Relaxed point defects in La5Cu5Ni2 (Cmcm)

Each is one defect in a periodic cell, named by the atoms that it adds and removes. Nearby atoms may have rearranged, and its site needn't be the most stable one. Unless it was free, the lattice is the bulk crystal's, which may come from another functional.

One interstitial H atom (Cu20HLa20Ni8, net moment 0.5 μB), relaxed in r2SCAN with the lattice free:
49
Lattice="-3.9277 -0.0051 -4.075 -3.9277 -0.0051 4.075 -1.9206 33.5907 -0.0001" pbc="T T T"
La -3.917 1.918 -3.061
Cu -3.909 10.429 -3.062
Cu -3.9 12.936 -3.06
Cu -5.856 19.26 -3.077
Ni -5.865 24.713 -3.062
La -5.866 28.135 -3.064
La -5.854 15.405 -2.952
Cu -5.886 0.648 -1.023
Cu -1.958 0.653 -1.023
Cu -5.874 3.145 -1.023
Cu -1.946 3.151 -1.023
La -3.905 5.429 -1.023
Ni -3.917 8.863 -1.023
La -5.868 11.641 -1.023
La -1.942 11.619 -1.023
Cu -3.79 14.319 -1.023
H -5.858 16.79 -1.023
La -7.795 18.173 -1.023
La -3.923 18.177 -1.023
Cu -5.871 20.638 -1.023
Cu -5.864 23.142 -1.023
La -7.822 25.42 -1.023
La -3.904 25.424 -1.023
Ni -7.824 28.894 -1.023
Ni -3.902 28.901 -1.023
La -5.853 31.642 -1.023
La -5.854 15.405 0.905
La -3.917 1.918 1.014
Ni -5.871 4.66 1.016
Ni -1.943 4.665 1.012
La -5.874 8.147 1.019
La -1.946 8.153 1.009
Cu -3.909 10.429 1.015
Cu -3.9 12.936 1.013
Cu -5.856 19.26 1.03
La -7.832 21.935 1.014
La -3.905 21.94 1.014
Ni -5.865 24.713 1.015
La -5.866 28.135 1.017
Cu -7.823 30.41 1.014
Cu -3.896 30.416 1.014
Cu -7.812 32.907 1.014
Cu -3.884 32.913 1.014
La -3.901 5.429 3.052
Ni -3.901 8.864 3.052
Cu -3.998 14.314 3.052
Cu -5.869 20.661 3.052
Cu -5.864 23.157 3.052
La -5.853 31.643 3.052
